Relaxed surfaces of Ti5AlSb2 (I4/mcm)

Miller indices refer to the conventional cell with roughly a = 10.5 Å, c = 5.2 Å. A slab's termination, or an adsorbate's site, needn't be the most stable one. Unless it was free, the lattice is the bulk crystal's, which may come from another functional.

A (100) slab (4 Al, 8 Sb and 20 Ti atoms), relaxed in r2SCAN:
32
Lattice="5.2085 0 0 0 10.4567 0 0 0 24.4912" pbc="T T F"
Ti 0 0.656 7.704
Ti 2.604 9.801 7.704
Sb 0 3.376 7.829
Sb 2.604 7.081 7.829
Ti 2.604 2.131 8.725
Ti 0 8.325 8.725
Ti 1.302 5.228 9.509
Ti 3.906 5.228 9.509
Al 1.302 0 9.879
Al 3.906 0 9.879
Ti 0 2.283 10.485
Ti 2.604 8.174 10.485
Sb 2.604 3.488 11.21
Sb 0 6.969 11.21
Ti 2.604 0.812 12.119
Ti 0 9.645 12.119
Ti 0 4.416 12.372
Ti 2.604 6.04 12.372
Sb 0 1.74 13.281
Sb 2.604 8.716 13.281
Ti 2.604 2.946 14.007
Ti 0 7.511 14.007
Al 1.302 5.228 14.612
Al 3.906 5.228 14.612
Ti 1.302 0 14.982
Ti 3.906 0 14.982
Ti 0 3.097 15.767
Ti 2.604 7.36 15.767
Sb 2.604 1.852 16.662
Sb 0 8.605 16.662
Ti 2.604 4.573 16.787
Ti 0 5.884 16.787

A (101) slab (6 Al, 12 Sb and 30 Ti atoms), relaxed in r2SCAN:
48
Lattice="7.8392 0 0 0.8652 7.7914 0 0 0 27.9795" pbc="T T F"
Sb 6.089 0.669 7.743
Ti 1.452 4.501 7.669
Al 2.133 1.966 8.079
Ti 6.764 5.719 8.117
Ti 4.672 3.048 8.244
Sb 3.867 5.73 8.293
Ti 1.554 7.314 8.501
Ti 7.466 2.845 8.993
Ti 3.779 0.343 9.545
Ti 2.774 3.55 10.3
Sb 8.33 5.164 10.256
Ti 5.609 5.035 10.391
Al 1.32 1.208 10.484
Ti 6.657 0.006 10.605
Sb 5.205 2.349 10.976
Ti 2.757 6.419 11.223
Ti 7.715 2.934 12.07
Sb 5.231 6.979 12.345
Ti 2.903 1.555 12.719
Al 0.432 0.374 12.809
Ti 4.795 4.314 12.82
Ti 7.696 5.846 13.017
Sb 2.093 4.168 13.22
Ti 5.772 1.205 13.669
Ti 2.933 6.586 14.311
Sb 6.611 3.623 14.76
Ti 1.008 1.946 14.963
Ti 3.909 3.478 15.16
Al 8.272 7.417 15.17
Ti 5.802 6.236 15.26
Sb 3.473 0.812 15.635
Ti 0.99 4.857 15.909
Ti 5.947 1.373 16.756
Sb 3.499 5.443 17.004
Ti 2.047 7.786 17.375
Al 7.385 6.583 17.495
Ti 3.095 2.756 17.588
Sb 0.374 2.627 17.724
Ti 5.931 4.242 17.68
Ti 4.926 7.449 18.435
Ti 1.239 4.947 18.987
Ti 7.15 0.477 19.478
Sb 4.837 2.061 19.686
Ti 4.033 4.743 19.736
Ti 1.941 2.073 19.863
Al 6.572 5.826 19.9
Sb 2.616 7.122 20.237
Ti 7.252 3.29 20.31

A (110) slab (4 Al, 8 Sb and 20 Ti atoms), relaxed in r2SCAN with the first 11 atoms held:
32
Lattice="5.2085 0 0 2.6043 7.394 0 0 0 27.9649" pbc="T T F"
Ti 2.604 2.174 12.1
Ti 2.604 5.22 12.1
Sb 5.209 3.697 12.329
Ti 5.209 1.053 13.221
Ti 5.209 6.341 13.221
Sb 2.604 1.282 14.744
Ti 1.302 3.697 14.744
Ti 3.906 3.697 14.744
Sb 2.604 6.112 14.744
Ti 5.209 1.053 16.267
Ti 5.209 6.341 16.267
Sb 5.209 1.271 7.259
Sb 5.209 6.123 7.259
Ti 3.947 3.697 7.557
Ti 6.47 3.697 7.557
Ti 2.604 1.092 8.742
Ti 2.604 6.302 8.742
Sb 2.604 3.697 9.844
Ti 5.209 2.206 9.952
Ti 5.209 5.188 9.952
Al 1.302 0 10.986
Al 3.906 0 10.986
Sb 5.209 3.697 17.196
Ti 2.604 2.224 17.455
Ti 2.604 5.171 17.455
Al 1.302 0 18.343
Al 3.906 0 18.343
Ti 5.209 2.039 19.493
Ti 5.209 5.355 19.493
Sb 2.604 3.697 20.082
Ti 2.604 0.758 20.481
Ti 2.604 6.636 20.481

A (001) slab (8 Al, 16 Sb and 40 Ti atoms), relaxed in r2SCAN:
64
Lattice="10.4567 0 0 0 10.4567 0 0 0 25.117" pbc="T T F"
Al 0 0 7.463
Ti 5.228 0 7.474
Sb 3.444 1.775 8.473
Sb 8.715 3.539 8.481
Sb 1.742 6.918 8.481
Sb 7.012 8.682 8.473
Ti 8.164 0.782 8.787
Ti 0.727 2.274 8.835
Ti 9.729 8.183 8.835
Ti 2.293 9.674 8.787
Ti 6.012 2.827 8.881
Ti 2.898 4.439 8.936
Ti 7.559 6.018 8.936
Ti 4.445 7.63 8.881
Ti 0 5.228 9.786
Al 5.228 5.228 9.845
Ti 5.228 0 9.866
Al 0 0 10.003
Ti 2.269 0.821 11.217
Ti 9.649 2.281 11.214
Ti 4.427 2.956 11.197
Ti 7.501 4.442 11.208
Ti 2.956 6.015 11.208
Ti 6.029 7.501 11.197
Ti 0.808 8.176 11.214
Ti 8.188 9.636 11.217
Sb 6.948 1.689 11.336
Sb 1.661 3.542 11.325
Sb 8.795 6.915 11.325
Sb 3.509 8.768 11.336
Ti 5.228 0 12.52
Al 5.228 5.228 12.522
Al 0 0 12.595
Ti 0 5.228 12.597
Sb 3.567 1.687 13.792
Sb 8.738 3.539 13.781
Sb 1.719 6.917 13.781
Sb 6.89 8.77 13.792
Ti 8.184 0.787 13.909
Ti 0.801 2.272 13.92
Ti 6.037 2.948 13.903
Ti 2.96 4.407 13.9
Ti 7.497 6.049 13.9
Ti 4.42 7.509 13.903
Ti 9.656 8.185 13.92
Ti 2.273 9.67 13.909
Al 5.228 5.228 15.114
Al 0 0 15.272
Ti 5.228 0 15.331
Ti 0 5.228 15.251
Ti 2.331 0.789 16.181
Ti 9.673 2.402 16.236
Ti 0.784 8.055 16.236
Ti 8.126 9.668 16.181
Ti 4.501 2.955 16.282
Ti 7.521 4.446 16.33
Ti 2.935 6.011 16.33
Ti 5.956 7.502 16.282
Sb 6.97 1.689 16.636
Sb 1.784 3.453 16.644
Sb 8.673 7.003 16.644
Sb 3.487 8.768 16.636
Ti 0 5.228 17.643
Al 5.228 5.228 17.654

A (112) slab (10 Al, 20 Sb and 50 Ti atoms), relaxed in r2SCAN:
80
Lattice="7.8392 0 0 0 14.788 0 0 0 27.6811" pbc="T T F"
Ti 0.561 9.747 7.712
Ti 0.561 12.435 7.712
Sb 3.029 11.091 7.788
Ti 5.924 11.091 7.803
Ti 3.808 8.546 8.644
Ti 3.808 13.636 8.644
Al 1.26 7.416 8.846
Al 1.26 14.766 8.846
Sb 5.216 1.261 8.895
Sb 5.216 6.133 8.895
Ti 6.605 8.512 9.472
Ti 6.605 13.67 9.472
Ti 7.652 2.158 9.952
Ti 7.652 5.236 9.952
Sb 7.438 11.091 10.029
Ti 4.972 3.697 10.055
Ti 4.691 11.091 10.085
Sb 2.091 3.697 10.424
Ti 1.913 9.584 10.441
Ti 1.913 12.598 10.441
Ti 2.92 1.048 10.746
Ti 2.92 6.346 10.746
Al 0.451 7.409 11.366
Al 0.451 14.773 11.366
Sb 4.356 8.678 11.458
Sb 4.356 13.504 11.458
Ti 5.779 1.079 11.861
Ti 5.779 6.315 11.861
Sb 6.604 3.697 12.266
Ti 6.866 9.527 12.374
Ti 6.866 12.655 12.374
Ti 3.895 3.697 12.545
Ti 3.911 11.091 12.614
Ti 1.036 2.205 12.885
Ti 1.036 5.19 12.885
Sb 1.233 11.091 13.042
Ti 2.038 8.443 13.33
Ti 2.038 13.739 13.33
Al 7.407 0.078 13.841
Sb 3.487 1.295 13.841
Sb 3.487 6.099 13.841
Al 7.407 7.316 13.841
Ti 4.936 8.443 14.352
Ti 4.936 13.739 14.352
Sb 5.741 11.091 14.639
Ti 5.938 2.205 14.796
Ti 5.938 5.19 14.796
Ti 3.079 3.697 15.136
Ti 3.063 11.091 15.067
Ti 0.108 9.527 15.307
Ti 0.108 12.655 15.307
Sb 0.37 3.697 15.415
Ti 1.195 1.079 15.82
Ti 1.195 6.315 15.82
Sb 2.618 8.678 16.223
Sb 2.618 13.504 16.223
Al 6.523 7.409 16.315
Al 6.523 14.773 16.315
Ti 4.054 1.048 16.935
Ti 4.054 6.346 16.935
Ti 5.061 9.584 17.24
Ti 5.061 12.598 17.24
Sb 4.883 3.697 17.257
Ti 2.002 3.697 17.626
Ti 2.283 11.091 17.596
Ti 7.161 2.158 17.729
Ti 7.161 5.236 17.729
Sb 7.375 11.091 17.652
Ti 0.369 8.512 18.209
Ti 0.369 13.67 18.209
Sb 1.758 1.261 18.786
Sb 1.758 6.133 18.786
Al 5.714 7.416 18.835
Al 5.714 14.766 18.835
Ti 3.166 8.546 19.037
Ti 3.166 13.636 19.037
Ti 1.05 11.091 19.878
Sb 3.945 11.091 19.893
Ti 6.413 9.747 19.969
Ti 6.413 12.435 19.969

A (321) slab (10 Al, 20 Sb and 50 Ti atoms), relaxed in r2SCAN:
80
Lattice="7.8392 0 0 3.5135 14.3357 0 0 0 26.4388" pbc="T T F"
Sb 3.397 4.458 7.252
Al 6.62 6.604 7.54
Sb 9.051 11.303 7.57
Sb 2.076 0.098 7.673
Ti 8.211 8.678 7.758
Ti 1.091 2.985 7.96
Ti 6.198 11.624 7.951
Ti 9.1 5.978 8.325
Ti 3.363 9.869 8.341
Ti 8.23 13.68 8.297
Sb 6.516 1.488 8.416
Ti 3.813 1.987 8.7
Ti 5.872 4.33 8.664
Ti 4.017 6.811 8.749
Al 5.768 8.948 8.682
Ti 3.357 12.97 8.737
Ti 3.019 4.007 10.017
Sb 9.655 8.35 9.969
Al 4.836 11.131 10.103
Ti 0.926 1.421 10.229
Ti 7.155 7.182 10.232
Ti 6.356 13.366 10.204
Sb 8.13 4.362 10.348
Ti 7.356 10.248 10.537
Ti 9.325 14.292 10.72
Ti 10.143 11.112 11.023
Sb 4.905 5.722 11.116
Ti 4.316 8.663 11.071
Ti 5.937 2.878 11.156
Ti 2.178 6.068 11.403
Al 3.93 13.26 11.352
Sb 3.425 1.73 11.456
Sb 7.898 12.573 12.324
Al 7.43 1.058 12.602
Ti 9.168 8.198 12.631
Ti 1.193 3.276 12.759
Ti 7.117 5.641 12.817
Sb 6.481 8.583 12.829
Ti 5.399 11.389 12.762
Ti 2.077 0.068 13.214
Ti 4.032 4.14 13.225
Sb 3.141 9.961 13.61
Ti 10.345 12.903 13.622
Ti 4.916 0.933 13.68
Ti 4.223 7.155 13.677
Al 6.518 3.151 13.837
Ti 8.294 10.346 13.807
Sb 1.724 5.971 14.115
Sb 2.684 2.479 14.983
Ti 7.444 12.476 15.035
Al 5.692 5.285 15.087
Ti 8.011 1.33 15.283
Sb 4.718 12.822 15.323
Ti 7.319 7.432 15.416
Ti 5.307 9.882 15.368
Ti 8.137 4.253 15.719
Ti 2.266 8.296 15.902
Sb 9.332 14.182 16.091
Ti 5.183 2.788 16.21
Ti 3.266 5.178 16.235
Ti 10.307 11.362 16.207
Al 4.787 7.414 16.336
Ti 3.09 0.202 16.422
Sb 7.806 10.194 16.469
Ti 2.296 2.222 17.739
Ti 6.266 5.574 17.702
Ti 5.606 11.734 17.69
Al 3.854 9.596 17.757
Ti 3.75 14.215 17.775
Sb 7.432 2.721 18.023
Ti 1.392 4.864 18.142
Ti 6.259 8.676 18.098
Ti 8.361 12.567 18.114
Ti 5.018 1.223 18.479
Ti 3.425 6.921 18.488
Ti 9.251 9.866 18.68
Sb 4.033 4.111 18.766
Sb 8.411 7.242 18.869
Al 3.002 11.941 18.899
Sb 6.225 14.087 19.187

A (110) slab (8 Al, 16 Sb and 40 Ti atoms), relaxed in r2SCAN:
64
Lattice="5.2085 0 0 0 14.788 0 0 0 29.488" pbc="T T F"
Sb 0 1.206 7.328
Sb 0 6.188 7.328
Ti 1.245 3.697 7.648
Ti 3.964 3.697 7.648
Ti 2.604 1.037 8.84
Ti 2.604 6.357 8.84
Ti 0 8.318 9.059
Ti 0 13.864 9.059
Sb 0 11.091 9.331
Sb 2.604 3.697 9.936
Ti 0 2.237 10.019
Ti 0 5.157 10.019
Ti 2.604 9.363 9.996
Ti 2.604 12.82 9.996
Al 1.307 0.097 11.112
Al 3.902 0.097 11.112
Al 1.307 7.297 11.112
Al 3.902 7.297 11.112
Ti 0 9.582 11.896
Ti 0 12.6 11.896
Sb 2.604 11.091 12.2
Ti 2.604 2.215 12.258
Ti 2.604 5.179 12.258
Sb 0 3.697 12.416
Ti 2.604 8.428 13.22
Ti 2.604 13.754 13.22
Ti 0 1.111 13.316
Ti 0 6.283 13.316
Sb 0 8.688 14.617
Ti 1.312 11.091 14.638
Ti 3.896 11.091 14.638
Sb 0 13.494 14.617
Sb 2.604 1.294 14.871
Ti 1.292 3.697 14.85
Ti 3.916 3.697 14.85
Sb 2.604 6.1 14.871
Ti 2.604 8.505 16.172
Ti 2.604 13.677 16.172
Ti 0 1.034 16.268
Ti 0 6.36 16.268
Sb 2.604 11.091 17.072
Ti 0 9.609 17.231
Ti 0 12.573 17.231
Sb 0 3.697 17.288
Ti 2.604 2.188 17.592
Ti 2.604 5.206 17.592
Al 1.298 7.491 18.376
Al 3.911 7.491 18.376
Al 1.298 14.691 18.376
Al 3.911 14.691 18.376
Ti 0 1.969 19.492
Ti 0 5.425 19.492
Ti 2.604 9.631 19.469
Ti 2.604 12.551 19.469
Sb 0 11.091 19.552
Sb 2.604 3.697 20.157
Ti 2.604 0.924 20.429
Ti 2.604 6.47 20.429
Ti 0 8.431 20.648
Ti 0 13.751 20.648
Ti 1.359 11.091 21.84
Ti 3.849 11.091 21.84
Sb 2.604 8.6 22.16
Sb 2.604 13.582 22.16
